Relaxed structures from a DFT study of interstitial H near the interface of Si4O5N2 on Si(001)

They can include metastable forms and reference structures, such as a clean host or a free molecule. Learned potentials proposed many of the starting structures, and made any amorphous part.

A periodic cell (H7N22O54Si154, net moment 1 μB), relaxed in r2SCAN:
237
Lattice="11.5491 0 0 0 11.5491 0 -0.5436 -0.5228 28.8671" pbc="T T T"
O 10.912 7.293 0.163
O 3.303 11.336 0.316
O 0.394 11.358 0.292
Si 10.3 11.423 0.494
Si 9.298 3.845 0.567
O 5.152 6.024 0.589
Si 4.571 7.534 0.648
Si 4.945 11.255 0.62
Si 2.196 3.558 0.652
Si 5.196 3.283 0.824
Si 9.467 7.449 1.002
Si 2.271 7.584 1.006
Si 1.845 11.357 1.112
Si 9.558 1.791 1.809
O 5.547 8.073 1.837
Si 5.47 5.236 2.035
Si 1.789 5.524 2.019
Si 9.55 9.583 1.953
Si 5.484 1.457 2.134
Si 1.833 1.829 2.23
Si 9.375 5.518 2.227
Si 5.528 9.665 2.281
Si 1.816 9.424 2.361
Si 7.581 1.722 3.261
Si 11.349 1.862 3.41
Si 7.386 5.606 3.415
Si 11.399 5.558 3.426
Si 7.612 9.655 3.381
Si 3.645 5.559 3.502
Si 11.341 9.457 3.5
Si 3.692 1.725 3.628
Si 3.679 9.568 3.73
Si 7.491 3.651 4.732
Si 7.495 7.615 4.696
Si 7.582 -0.067 4.814
Si 11.355 7.504 4.801
Si 11.363 11.446 4.773
Si 3.689 3.686 4.915
Si 11.365 3.704 4.863
Si 3.688 7.515 4.866
Si 3.633 11.447 5.046
Si 9.408 7.54 6.122
Si 9.481 -0.108 6.182
Si 1.735 3.683 6.237
Si 5.636 3.671 6.213
Si 9.399 3.703 6.171
Si 1.728 7.534 6.185
Si 5.633 7.564 6.171
Si 5.651 11.422 6.211
Si 1.661 -0.112 6.253
Si 5.619 5.635 7.538
Si 9.401 5.648 7.535
Si 1.703 9.476 7.533
Si 5.612 9.482 7.548
Si 9.445 9.48 7.502
Si 1.707 1.782 7.616
Si 5.605 1.759 7.586
Si 9.439 1.782 7.568
Si 1.726 5.628 7.58
Si 7.513 1.711 8.928
Si 3.667 1.752 8.919
Si 3.683 5.636 8.914
Si 11.335 5.63 8.932
Si 7.501 5.688 8.925
Si 3.644 9.497 8.869
Si 7.537 9.491 8.901
Si 11.353 9.486 8.903
Si 11.347 1.782 8.966
H 8.973 3.801 9.228
Si 7.641 3.681 10.198
Si -0.177 -0.161 10.313
Si 3.655 -0.168 10.284
Si 7.516 -0.176 10.329
Si -0.164 3.695 10.312
Si 3.705 3.678 10.256
Si -0.175 7.588 10.272
Si 3.657 7.598 10.253
Si 7.523 7.603 10.29
Si 1.794 3.659 11.636
Si 5.626 3.69 11.613
Si 9.463 7.608 11.63
Si 5.576 7.667 11.615
Si 1.762 -0.171 11.689
Si 5.559 -0.164 11.667
Si 9.455 -0.157 11.687
Si 9.471 3.634 11.671
Si 1.747 7.561 11.656
Si 5.549 5.694 12.841
Si 9.484 5.622 12.857
Si 5.578 1.763 13.009
Si 1.764 5.587 12.962
Si 9.45 1.745 13.083
Si 1.756 1.756 13.061
Si 1.805 9.463 13.083
Si 5.611 9.525 13.121
Si 9.449 9.493 13.08
Si 7.518 5.777 14.051
Si -0.203 5.439 14.255
Si 3.703 5.672 14.308
Si 7.481 1.721 14.393
Si 3.685 1.816 14.436
Si -0.15 9.419 14.403
Si -0.169 1.703 14.453
Si 3.712 9.46 14.536
Si 7.556 9.625 14.52
Si 7.331 3.859 15.292
Si -0.119 7.364 15.533
Si 7.531 7.551 15.599
Si 3.617 3.809 15.75
Si -0.174 -0.242 15.819
Si 3.744 -0.097 15.822
Si -0.259 3.612 15.842
Si 3.738 7.472 15.877
Si 7.624 -0.018 16.067
Si 9.07 3.858 16.754
Si 5.627 4.445 16.807
Si 9.491 7.084 16.78
Si 1.689 6.879 16.935
Si 1.756 0.173 17.034
H 1.732 1.672 17.047
Si 5.782 6.799 16.955
Si 1.708 4.372 17.072
Si 5.585 -0.045 17.322
N 9.29 5.428 17.416
Si 9.687 -0.042 17.483
O 8.307 2.759 17.786
O 1.375 7.845 18.236
O 5.365 10.107 18.219
N 5.655 1.341 18.441
O 6.045 3.952 18.354
N 9.777 7.633 18.42
O 10.248 1.117 18.536
O 6.282 6.973 18.514
O 9.477 10.233 18.469
Si 6.906 2.598 18.615
O 1.989 3.708 18.556
Si 9.703 6.004 18.952
Si 1.849 -0.057 19.37
Si 9.389 8.934 19.428
O 11.135 5.438 19.463
N 3.565 -0.107 19.627
O 3.417 8.663 19.574
Si 4.43 9.935 19.563
Si 1.808 8.372 19.696
Si 4.545 1.317 19.804
Si 7.137 7.058 19.892
Si 10.871 1.322 20.041
N 1.05 1.485 19.959
Si 1.927 3.036 20.036
N 7.801 8.661 20.019
O 7.409 2.317 20.119
N 8.485 5.919 20.127
N 1.186 9.988 20.063
N 3.489 2.523 20.579
O 1.356 7.098 20.686
O 7.562 -0.305 20.811
Si 0.445 5.697 20.823
O 10.372 9.024 20.771
O 5.415 9.7 20.824
O 10.604 -0.006 20.915
O 10.15 2.503 20.894
H 6.144 6.829 20.942
O 1.327 4.291 20.979
Si 7.02 9.741 21.076
Si 7.054 1.181 21.244
Si -0.103 10.194 21.188
N 5.373 1.156 21.357
Si 9.013 5.643 21.734
N 10.748 5.867 22.032
H 2.904 0.523 22.097
Si 3.883 1.613 22.084
O 8.623 4.153 22.228
Si 9.258 2.672 22.264
O 8.007 1.646 22.463
O 8.098 6.693 22.561
O 7.324 9.271 22.61
O 0.539 10.376 22.677
Si 7.231 7.817 23.323
O 5.642 7.431 23.368
O 10.188 2.453 23.558
O 3.949 2.054 23.654
H 1.241 4.713 23.745
Si 10.959 6.163 23.721
O 10.802 7.748 24.072
Si 1.01 10.895 24.168
H 7.074 4.383 24.335
N 0.861 5.462 24.309
O 3.227 8.096 24.335
O 2.519 -0.065 24.373
O 9.646 5.537 24.461
O 0.06 0.562 24.634
Si 4.707 7.516 24.687
Si 3.583 1.044 24.92
Si 10.49 1.677 24.94
N 7.836 7.751 24.925
N 0.878 9.489 25.13
N 7.108 4.954 25.168
Si 8.383 6.087 25.321
Si 10.905 8.759 25.344
O 4.918 0.276 25.422
O 4.599 6.031 25.371
O 9.79 9.922 25.428
Si 2.197 8.506 25.543
O 9.207 0.93 25.591
N 5.378 8.623 25.822
O 10.998 2.795 25.978
Si 1.349 5.552 25.965
Si 7.06 8.835 26.037
N 7.273 10.558 26.021
O 3.029 1.953 26.139
Si 5.731 5.148 26.165
O 1.809 7.081 26.213
Si 8.9 11.024 26.236
O 2.477 4.473 26.394
Si 5.934 -0.076 26.654
O 10.878 7.919 26.721
O 2.959 9.383 26.655
N 5.096 3.675 26.793
N 8.868 6.157 26.946
Si 3.402 3.291 27.015
N 0.005 5.261 27.009
Si 4.454 9.105 27.173
O 6.493 1.303 27.302
Si -0.395 3.622 27.35
O 6.291 6.039 27.414
Si 10.458 6.515 27.426
O 7.454 8.386 27.555
O 9.226 11.024 27.829
Si 6.08 2.757 27.926
Si 7.624 6.798 27.949
N 5.101 10.543 27.88
O 0.725 2.833 28.196
O 4.376 7.891 28.219
O 9.893 3.601 28.326
O 7.433 3.453 28.473
H 1.209 7.303 28.517
N 3.191 2.99 28.73

A periodic cell (H7N22O54Si154, charge +1), relaxed in r2SCAN:
237
Lattice="11.5491 0 0 0 11.5491 0 -0.5436 -0.5228 28.8671" pbc="T T T"
O 10.911 7.284 0.16
O 0.395 11.339 0.293
O 3.304 11.311 0.315
Si 10.3 11.408 0.482
Si 2.196 3.549 0.642
Si 9.296 3.837 0.557
O 5.149 6.014 0.582
Si 4.572 7.525 0.64
Si 4.947 11.241 0.608
Si 5.197 3.274 0.812
Si 9.465 7.438 0.992
Si 2.27 7.577 0.996
Si 1.846 11.339 1.106
Si 9.558 1.778 1.793
O 5.543 8.056 1.839
Si 9.549 9.57 1.944
Si 5.47 5.226 2.024
Si 1.792 5.517 2.007
Si 5.484 1.443 2.115
Si 1.838 1.815 2.218
Si 9.373 5.507 2.218
Si 5.532 9.651 2.271
Si 1.818 9.409 2.363
Si 7.578 1.7 3.239
Si 11.351 1.842 3.391
Si 11.4 5.547 3.409
Si 7.385 5.594 3.405
Si 7.614 9.64 3.373
Si 3.646 5.552 3.491
Si 11.336 9.446 3.494
Si 3.699 1.707 3.611
Si 3.687 9.557 3.724
Si 7.475 3.626 4.703
Si 7.49 7.6 4.69
Si 7.575 -0.08 4.801
Si 11.374 3.687 4.835
Si 11.352 7.487 4.789
Si 11.36 11.435 4.768
Si 3.708 3.671 4.89
Si 3.7 7.505 4.859
Si 3.642 11.436 5.038
Si 9.395 3.651 6.116
Si 9.407 7.524 6.112
Si 1.75 3.646 6.2
Si 5.641 3.663 6.209
Si 1.729 7.534 6.162
Si 5.638 7.552 6.177
Si 1.666 11.423 6.235
Si 5.655 11.42 6.21
Si 9.471 11.424 6.173
Si 1.801 5.609 7.522
Si 5.649 5.625 7.545
Si 9.355 5.589 7.472
Si 1.725 9.466 7.524
Si 5.615 9.479 7.542
Si 9.421 9.464 7.498
Si 1.73 1.762 7.603
Si 5.623 1.759 7.585
Si 9.441 1.768 7.558
Si 11.35 5.305 8.696
Si 3.681 1.748 8.917
Si 11.361 1.735 8.934
Si 7.53 1.753 8.939
Si 3.707 5.627 8.925
Si 3.653 9.503 8.87
Si 7.528 9.496 8.91
Si 11.353 9.535 8.86
Si 7.528 5.623 8.958
H 11.239 6.52 9.729
Si 3.668 7.605 10.248
Si -0.177 -0.16 10.334
Si 3.661 -0.165 10.288
Si 7.518 -0.157 10.325
Si -0.175 3.608 10.316
Si 3.69 3.67 10.26
Si 7.513 3.674 10.275
Si 7.527 7.592 10.276
Si -0.172 7.912 10.506
Si 1.784 3.665 11.638
Si 5.597 3.687 11.637
Si 9.423 3.655 11.619
Si 5.583 7.664 11.619
Si 1.772 -0.158 11.697
Si 5.563 -0.154 11.671
Si 9.444 -0.139 11.694
Si 1.808 7.592 11.721
Si 9.399 7.655 11.708
Si 9.489 5.622 12.853
Si 5.536 5.699 12.853
Si 5.562 1.764 13.028
Si 1.747 5.587 12.98
Si 1.747 1.768 13.073
Si 9.442 1.777 13.07
Si 1.818 9.503 13.126
Si 5.613 9.533 13.123
Si 9.427 9.544 13.133
Si 7.515 5.784 14.049
Si -0.216 5.446 14.27
Si 3.695 5.681 14.32
Si 7.477 1.735 14.395
Si -0.153 9.436 14.425
Si -0.184 1.72 14.453
Si 3.675 1.822 14.45
Si 3.726 9.477 14.561
Si 7.534 9.649 14.555
Si 7.328 3.869 15.296
Si -0.127 7.374 15.543
Si 7.527 7.557 15.601
Si -0.183 -0.221 15.83
Si 3.737 -0.082 15.841
Si 3.61 3.817 15.759
Si -0.265 3.619 15.854
Si 3.732 7.48 15.889
Si 7.615 0.007 16.083
Si 9.064 3.867 16.763
Si 5.623 4.454 16.812
Si 9.483 7.094 16.788
Si 1.681 6.889 16.947
Si 1.747 0.186 17.047
H 1.73 1.685 17.048
Si 5.779 6.806 16.961
Si 1.702 4.38 17.084
Si 5.578 -0.026 17.337
N 9.287 5.437 17.417
Si 9.679 -0.03 17.496
O 8.299 2.767 17.788
O 1.363 7.859 18.238
O 5.362 10.12 18.221
N 5.647 1.358 18.448
O 6.043 3.965 18.356
N 9.77 7.641 18.422
O 10.244 1.129 18.541
O 6.284 6.981 18.513
O 9.466 10.239 18.469
Si 6.9 2.609 18.627
O 1.985 3.711 18.56
Si 9.701 6.012 18.957
Si 1.844 -0.048 19.384
Si 9.381 8.942 19.434
O 11.136 5.449 19.458
N 3.56 -0.098 19.627
O 3.412 8.672 19.566
Si 4.426 9.943 19.567
Si 1.803 8.381 19.701
Si 4.538 1.327 19.814
Si 7.134 7.062 19.898
Si 10.867 1.33 20.05
N 1.045 1.492 19.965
Si 1.923 3.043 20.045
N 7.794 8.666 20.023
O 7.405 2.325 20.126
N 8.482 5.922 20.127
N 1.182 9.996 20.068
N 3.484 2.531 20.586
O 1.354 7.106 20.685
O 7.554 -0.299 20.812
Si 0.442 5.705 20.823
O 10.367 9.03 20.771
O 5.408 9.705 20.826
O 10.598 -0.001 20.916
O 10.143 2.511 20.897
H 6.136 6.829 20.941
O 1.323 4.299 20.98
Si 7.013 9.747 21.082
Si -0.11 10.199 21.194
Si 7.048 1.186 21.252
N 5.368 1.163 21.362
Si 9.01 5.645 21.736
N 10.744 5.869 22.029
H 2.898 0.531 22.099
Si 3.879 1.619 22.092
O 8.617 4.157 22.231
Si 9.253 2.677 22.27
O 8.003 1.65 22.469
O 8.097 6.699 22.557
O 7.318 9.275 22.614
O 0.532 10.377 22.68
Si 7.228 7.818 23.322
O 5.641 7.428 23.363
O 10.187 2.453 23.559
O 3.945 2.056 23.661
H 1.237 4.705 23.742
Si 10.959 6.16 23.719
O 10.802 7.744 24.071
Si 1.007 10.893 24.171
H 7.072 4.378 24.329
N 0.86 5.457 24.305
O 3.224 8.092 24.332
O 2.517 -0.07 24.372
O 9.645 5.532 24.457
O 0.059 0.56 24.638
Si 4.704 7.511 24.681
Si 3.579 1.038 24.921
Si 10.487 1.674 24.939
N 7.835 7.745 24.923
N 0.877 9.486 25.13
N 7.106 4.948 25.163
Si 8.382 6.081 25.315
Si 10.904 8.756 25.341
O 4.916 0.271 25.419
O 4.595 6.025 25.366
O 9.787 9.917 25.42
Si 2.195 8.502 25.54
O 9.203 0.927 25.59
N 5.377 8.616 25.817
O 10.993 2.792 25.977
Si 1.348 5.548 25.959
Si 7.058 8.829 26.034
N 7.272 10.55 26.018
O 3.025 1.943 26.143
Si 5.728 5.142 26.157
O 1.807 7.076 26.211
Si 8.899 11.019 26.227
O 2.475 4.468 26.393
Si 5.934 -0.083 26.647
O 10.873 7.917 26.721
O 2.957 9.375 26.655
N 5.095 3.669 26.786
N 8.866 6.149 26.942
Si 3.401 3.285 27.007
N 0.005 5.258 27.008
Si 4.454 9.098 27.164
O 6.495 1.294 27.299
Si -0.396 3.619 27.345
O 6.287 6.03 27.411
Si 10.455 6.51 27.42
O 7.45 8.379 27.554
O 9.226 11.013 27.822
Si 6.08 2.75 27.913
Si 7.619 6.79 27.939
N 5.101 10.535 27.874
O 0.72 2.826 28.194
O 4.38 7.889 28.221
O 9.895 3.6 28.328
O 7.431 3.447 28.469
H 1.202 7.304 28.512
N 3.19 2.983 28.726

A periodic cell (H7N22O54Si154, net moment 1 μB), relaxed in r2SCAN:
237
Lattice="11.5491 0 0 0 11.5491 0 -0.5436 -0.5228 28.8671" pbc="T T T"
O 10.91 7.281 0.161
O 0.395 11.326 0.286
O 3.301 11.297 0.308
Si 10.301 11.4 0.488
Si 2.196 3.543 0.649
Si 9.296 3.828 0.563
O 5.147 6.005 0.579
Si 4.57 7.516 0.639
Si 4.944 11.231 0.61
Si 5.196 3.267 0.818
Si 9.465 7.432 1
Si 2.271 7.57 1.006
Si 1.845 11.329 1.106
Si 9.561 1.768 1.797
O 5.555 8.053 1.823
Si 5.471 5.221 2.026
Si 1.792 5.509 2.015
Si 9.55 9.564 1.954
Si 5.488 1.428 2.106
Si 1.839 1.805 2.218
Si 9.374 5.499 2.223
Si 5.534 9.643 2.273
Si 1.818 9.404 2.37
Si 7.576 1.688 3.235
Si 11.354 1.835 3.396
Si 11.401 5.537 3.417
Si 7.384 5.585 3.407
Si 7.613 9.631 3.38
Si 3.65 5.54 3.495
Si 11.337 9.437 3.505
Si 3.708 1.691 3.603
Si 3.691 9.544 3.728
Si 7.475 3.611 4.696
Si 7.495 7.591 4.697
Si 7.579 -0.086 4.808
Si 11.375 3.678 4.843
Si 11.353 7.479 4.801
Si 11.362 11.428 4.778
Si 3.715 3.649 4.879
Si 3.699 7.494 4.865
Si 3.643 11.427 5.04
Si 9.387 3.647 6.113
Si 9.406 7.514 6.126
Si 1.765 3.634 6.191
Si 5.643 3.657 6.206
Si 1.732 7.519 6.174
Si 5.639 7.545 6.181
Si 1.67 11.413 6.247
Si 5.657 11.415 6.215
Si 9.473 11.419 6.185
Si 1.794 5.577 7.507
Si 5.647 5.616 7.548
Si 9.364 5.569 7.467
Si 1.717 9.454 7.534
Si 5.617 9.473 7.549
Si 9.436 9.456 7.508
Si 1.726 1.761 7.606
Si 5.624 1.757 7.588
Si 9.449 1.772 7.562
Si 11.35 5.287 8.662
Si 3.68 1.749 8.918
Si 7.535 1.753 8.94
Si 11.362 1.752 8.949
Si 3.696 5.629 8.917
Si 3.652 9.498 8.875
Si 7.536 9.491 8.913
Si 11.357 9.542 8.886
Si 7.534 5.624 8.95
H 11.316 6.589 9.642
Si -0.173 -0.153 10.323
Si 3.661 -0.164 10.29
Si 7.523 -0.157 10.327
Si -0.174 3.633 10.299
Si 3.687 3.676 10.259
Si 7.519 3.678 10.273
Si 3.661 7.601 10.256
Si 7.534 7.587 10.281
Si -0.171 7.95 10.547
Si 1.776 3.676 11.634
Si 5.598 3.693 11.633
Si 9.432 3.662 11.615
Si 5.584 7.67 11.617
Si 1.768 -0.157 11.696
Si 5.566 -0.152 11.671
Si 9.454 -0.14 11.693
Si 1.802 7.614 11.729
Si 9.409 7.667 11.71
Si 9.488 5.631 12.849
Si 5.539 5.705 12.853
Si 5.565 1.769 13.024
Si 1.753 5.601 12.973
Si 1.749 1.775 13.065
Si 9.443 1.781 13.061
Si 1.831 9.509 13.131
Si 5.616 9.539 13.127
Si 9.423 9.543 13.132
Si 7.518 5.791 14.051
Si -0.213 5.455 14.263
Si 3.696 5.69 14.319
Si -0.182 1.725 14.447
Si 7.481 1.743 14.392
Si 3.677 1.832 14.447
Si -0.149 9.442 14.416
Si 3.731 9.492 14.57
Si 7.537 9.663 14.56
Si 7.329 3.876 15.297
Si -0.124 7.383 15.539
Si 7.527 7.568 15.601
Si -0.183 -0.217 15.826
Si 3.744 -0.069 15.845
Si -0.262 3.627 15.847
Si 3.614 3.826 15.759
Si 3.737 7.491 15.89
Si 7.615 0.018 16.085
Si 9.068 3.873 16.76
Si 5.626 4.46 16.815
Si 9.486 7.101 16.782
Si 1.685 6.894 16.94
Si 1.748 0.196 17.042
Si 5.781 6.811 16.958
H 1.728 1.694 17.058
Si 1.705 4.387 17.078
Si 5.582 -0.012 17.337
N 9.289 5.445 17.416
Si 9.679 -0.023 17.491
O 8.306 2.781 17.8
O 1.366 7.859 18.24
O 5.368 10.133 18.229
O 6.045 3.974 18.364
N 9.771 7.648 18.423
O 10.243 1.133 18.545
N 5.65 1.368 18.456
O 6.281 6.989 18.517
O 9.468 10.249 18.474
Si 6.904 2.62 18.63
O 1.986 3.721 18.563
Si 9.703 6.019 18.952
Si 1.845 -0.041 19.376
Si 9.382 8.948 19.432
O 11.136 5.455 19.46
N 3.56 -0.09 19.633
O 3.414 8.681 19.57
Si 4.428 9.953 19.567
Si 1.805 8.387 19.698
Si 4.54 1.335 19.815
Si 7.136 7.068 19.895
Si 10.868 1.335 20.048
N 1.046 1.499 19.966
Si 1.924 3.05 20.043
N 7.796 8.672 20.026
O 7.407 2.331 20.132
N 8.484 5.927 20.126
N 1.183 10.002 20.065
N 3.483 2.538 20.591
O 1.355 7.113 20.688
O 7.555 -0.295 20.821
Si 0.444 5.711 20.822
O 10.367 9.035 20.772
O 5.408 9.711 20.83
O 10.602 0.005 20.922
O 10.146 2.515 20.901
H 6.142 6.835 20.943
O 1.324 4.306 20.983
Si 7.013 9.75 21.084
Si -0.107 10.203 21.19
Si 7.047 1.192 21.254
N 5.367 1.169 21.367
Si 9.012 5.648 21.733
N 10.746 5.871 22.03
H 2.896 0.534 22.1
Si 3.876 1.622 22.092
O 8.619 4.16 22.232
Si 9.253 2.679 22.271
O 8.001 1.655 22.473
O 8.1 6.699 22.559
O 7.315 9.275 22.617
O 0.534 10.376 22.679
Si 7.228 7.816 23.323
O 5.641 7.422 23.363
O 10.184 2.453 23.563
O 3.942 2.056 23.663
H 1.243 4.711 23.737
Si 10.958 6.157 23.72
O 10.801 7.742 24.072
Si 1.006 10.891 24.17
H 7.073 4.378 24.328
N 0.858 5.454 24.306
O 3.224 8.084 24.329
O 2.515 -0.071 24.372
O 9.645 5.53 24.459
O 0.057 0.558 24.637
Si 4.705 7.504 24.681
Si 3.579 1.036 24.923
Si 10.485 1.671 24.942
N 7.835 7.743 24.923
N 0.876 9.482 25.128
N 7.107 4.945 25.163
Si 8.382 6.079 25.317
Si 10.904 8.753 25.343
O 4.914 0.266 25.418
O 4.597 6.018 25.365
O 9.788 9.915 25.421
Si 2.195 8.497 25.537
O 9.202 0.922 25.592
N 5.376 8.61 25.815
O 10.993 2.788 25.98
Si 1.347 5.543 25.961
Si 7.057 8.824 26.036
N 7.27 10.546 26.017
O 3.024 1.94 26.144
Si 5.73 5.136 26.16
O 1.806 7.072 26.21
Si 8.897 11.014 26.232
O 2.475 4.464 26.391
Si 5.931 -0.089 26.649
O 2.958 9.375 26.646
O 10.874 7.914 26.721
N 5.095 3.664 26.787
N 8.867 6.149 26.942
Si 3.4 3.281 27.013
N 0.004 5.254 27.007
Si 4.451 9.09 27.164
O 6.49 1.288 27.297
Si -0.396 3.615 27.35
O 6.289 6.026 27.41
Si 10.456 6.507 27.423
O 7.448 8.374 27.554
O 9.226 11.005 27.824
Si 6.078 2.744 27.92
Si 7.621 6.786 27.946
N 5.1 10.524 27.872
O 0.724 2.824 28.193
O 4.367 7.873 28.208
O 9.893 3.597 28.328
O 7.434 3.437 28.466
H 1.205 7.294 28.52
N 3.19 2.978 28.727

A periodic cell (H7N22O54Si154, charge -1), relaxed in r2SCAN:
237
Lattice="11.5491 0 0 0 11.5491 0 -0.5436 -0.5228 28.8671" pbc="T T T"
O 10.91 7.298 0.163
O 3.299 11.341 0.301
O 0.394 11.356 0.286
Si 10.3 11.426 0.502
Si 9.297 3.844 0.573
O 5.149 6.025 0.588
Si 4.938 11.261 0.621
Si 2.193 3.558 0.656
Si 4.57 7.535 0.65
Si 5.19 3.28 0.828
Si 9.468 7.452 1.012
Si 2.271 7.586 1.018
Si 1.845 11.361 1.109
Si 9.562 1.794 1.819
O 5.562 8.084 1.819
Si 5.47 5.232 2.035
Si 1.789 5.522 2.023
Si 9.549 9.588 1.96
Si 5.491 1.455 2.132
Si 1.83 1.829 2.232
Si 9.376 5.517 2.23
Si 5.528 9.673 2.279
Si 1.819 9.434 2.367
Si 7.583 1.738 3.271
Si 11.352 1.877 3.425
Si 11.403 5.547 3.431
Si 7.383 5.593 3.416
Si 7.606 9.669 3.382
Si 3.647 5.554 3.504
Si 11.344 9.47 3.508
Si 3.696 1.719 3.621
Si 3.686 9.561 3.736
Si 7.484 7.615 4.669
Si 7.588 -0.054 4.819
Si 7.535 3.657 4.761
Si 11.353 7.503 4.787
Si 11.352 11.459 4.787
Si 3.697 3.676 4.91
Si 11.336 3.711 4.889
Si 3.692 7.508 4.876
Si 3.639 11.445 5.047
Si 9.393 7.576 6.071
Si 9.473 -0.08 6.21
Si 1.738 3.677 6.223
Si 5.648 3.666 6.202
Si 9.404 3.845 6.249
Si 1.724 7.527 6.187
Si 5.643 7.551 6.18
Si 5.657 11.424 6.217
Si 1.665 11.434 6.25
Si 9.454 1.849 7.545
Si 5.641 5.611 7.545
Si 1.707 9.473 7.534
Si 5.619 9.48 7.549
Si 9.445 9.48 7.496
Si 1.721 1.781 7.61
Si 5.629 1.766 7.591
Si 1.758 5.611 7.576
Si 9.425 5.93 7.742
H 9.472 7.307 8.683
Si 7.547 1.749 8.934
Si 3.68 1.751 8.917
Si 11.355 1.768 8.949
Si 3.702 5.633 8.911
Si 3.65 9.489 8.867
Si 7.542 9.475 8.902
Si 11.353 9.47 8.896
Si -0.135 5.599 8.963
Si 7.479 5.605 8.981
Si -0.17 -0.174 10.299
Si 3.662 -0.172 10.281
Si 7.524 -0.171 10.307
Si -0.153 3.666 10.303
Si 3.687 3.675 10.26
Si 7.509 3.657 10.281
Si -0.166 7.573 10.265
Si 3.663 7.595 10.26
Si 7.527 7.573 10.274
Si 1.781 3.648 11.649
Si 9.44 3.64 11.61
Si 5.594 3.678 11.639
Si 9.465 7.598 11.612
Si 5.587 7.67 11.614
Si 1.765 -0.174 11.685
Si 5.569 -0.162 11.66
Si 9.458 -0.164 11.673
Si 1.748 7.566 11.659
Si 9.483 5.612 12.836
Si 5.537 5.699 12.847
Si 5.56 1.752 13.023
Si 9.445 1.754 13.048
Si 1.763 5.588 12.962
Si 1.756 1.747 13.068
Si 1.814 9.462 13.085
Si 5.61 9.525 13.117
Si 9.452 9.483 13.066
Si 7.518 5.769 14.039
Si -0.211 5.435 14.245
Si 3.697 5.667 14.313
Si -0.183 1.704 14.439
Si 7.484 1.721 14.38
Si -0.15 9.417 14.394
Si 3.677 1.804 14.45
Si 3.715 9.464 14.539
Si 7.56 9.621 14.51
Si 7.33 3.855 15.287
Si -0.123 7.361 15.526
Si 7.531 7.545 15.588
Si -0.184 -0.242 15.81
Si 3.736 -0.103 15.833
Si -0.261 3.61 15.833
Si 3.615 3.804 15.755
Si 3.735 7.472 15.876
Si 7.623 -0.019 16.057
Si 9.07 3.856 16.748
Si 5.626 4.441 16.804
Si 9.489 7.082 16.773
Si 5.781 6.795 16.947
Si 1.685 6.877 16.929
Si 1.744 0.174 17.032
H 1.724 1.672 17.057
Si 1.703 4.369 17.066
Si 5.585 -0.045 17.318
N 9.288 5.426 17.415
Si 9.681 -0.044 17.476
O 8.309 2.76 17.79
O 1.368 7.84 18.236
O 5.37 10.108 18.226
N 5.655 1.341 18.441
O 6.045 3.953 18.356
N 9.773 7.631 18.418
O 10.244 1.114 18.536
O 6.282 6.972 18.51
O 9.474 10.234 18.471
Si 6.906 2.599 18.612
O 1.977 3.711 18.559
Si 9.7 6.003 18.947
Si 1.844 -0.058 19.364
Si 9.386 8.932 19.424
O 11.13 5.437 19.465
N 3.56 -0.107 19.627
O 3.413 8.664 19.573
Si 4.428 9.935 19.562
Si 1.804 8.37 19.692
Si 4.542 1.317 19.799
Si 7.135 7.056 19.886
Si 10.867 1.319 20.038
N 1.045 1.484 19.962
Si 1.921 3.035 20.035
N 7.797 8.66 20.019
O 7.407 2.317 20.118
N 8.483 5.919 20.126
N 1.183 9.986 20.062
N 3.484 2.522 20.577
O 1.354 7.097 20.687
O 7.557 -0.307 20.812
Si 0.442 5.697 20.822
O 10.368 9.022 20.77
O 5.41 9.699 20.826
O 10.6 -0.008 20.916
O 10.145 2.501 20.894
H 6.143 6.828 20.937
O 1.322 4.29 20.983
Si 7.015 9.738 21.075
Si 7.049 1.181 21.241
Si -0.106 10.192 21.185
N 5.369 1.155 21.354
Si 9.01 5.643 21.732
N 10.744 5.867 22.033
H 2.9 0.52 22.094
Si 3.879 1.61 22.079
O 8.621 4.153 22.227
Si 9.254 2.671 22.264
O 8.001 1.646 22.462
O 8.095 6.692 22.561
O 7.32 9.269 22.61
O 0.536 10.375 22.675
Si 7.228 7.815 23.323
O 5.64 7.429 23.367
O 3.945 2.052 23.649
O 10.182 2.45 23.558
H 1.237 4.716 23.743
Si 10.955 6.164 23.721
O 10.796 7.751 24.068
Si 1.007 10.895 24.166
H 7.074 4.381 24.339
N 0.856 5.464 24.309
O 3.226 8.093 24.332
O 2.515 -0.064 24.37
O 9.642 5.538 24.461
O 0.057 0.562 24.631
Si 4.706 7.514 24.689
Si 3.581 1.044 24.919
Si 10.487 1.677 24.942
N 7.834 7.751 24.924
N 0.876 9.488 25.125
N 7.106 4.955 25.17
Si 8.381 6.088 25.325
Si 10.902 8.76 25.343
O 4.916 0.275 25.417
O 4.599 6.029 25.371
O 9.788 9.923 25.429
Si 2.196 8.505 25.541
O 9.205 0.929 25.592
N 5.375 8.623 25.819
O 10.998 2.796 25.975
Si 1.346 5.551 25.966
Si 7.056 8.836 26.038
N 7.271 10.558 26.02
O 3.027 1.955 26.134
Si 5.73 5.146 26.17
O 1.808 7.08 26.21
Si 8.898 11.024 26.242
O 2.475 4.472 26.387
O 2.958 9.389 26.645
Si 5.93 -0.077 26.655
O 10.878 7.917 26.717
N 5.094 3.675 26.792
N 8.867 6.161 26.947
Si 3.4 3.291 27.018
N 0.002 5.261 27.008
Si 4.45 9.104 27.173
O 6.487 1.304 27.296
Si -0.398 3.621 27.353
O 6.293 6.041 27.413
Si 10.456 6.516 27.43
O 7.452 8.386 27.553
O 9.224 11.024 27.831
Si 6.075 2.756 27.934
N 5.098 10.54 27.877
Si 7.624 6.8 27.957
O 0.723 2.834 28.194
O 4.36 7.881 28.205
O 9.884 3.601 28.319
O 7.432 3.449 28.473
H 1.212 7.303 28.527
N 3.186 2.989 28.726
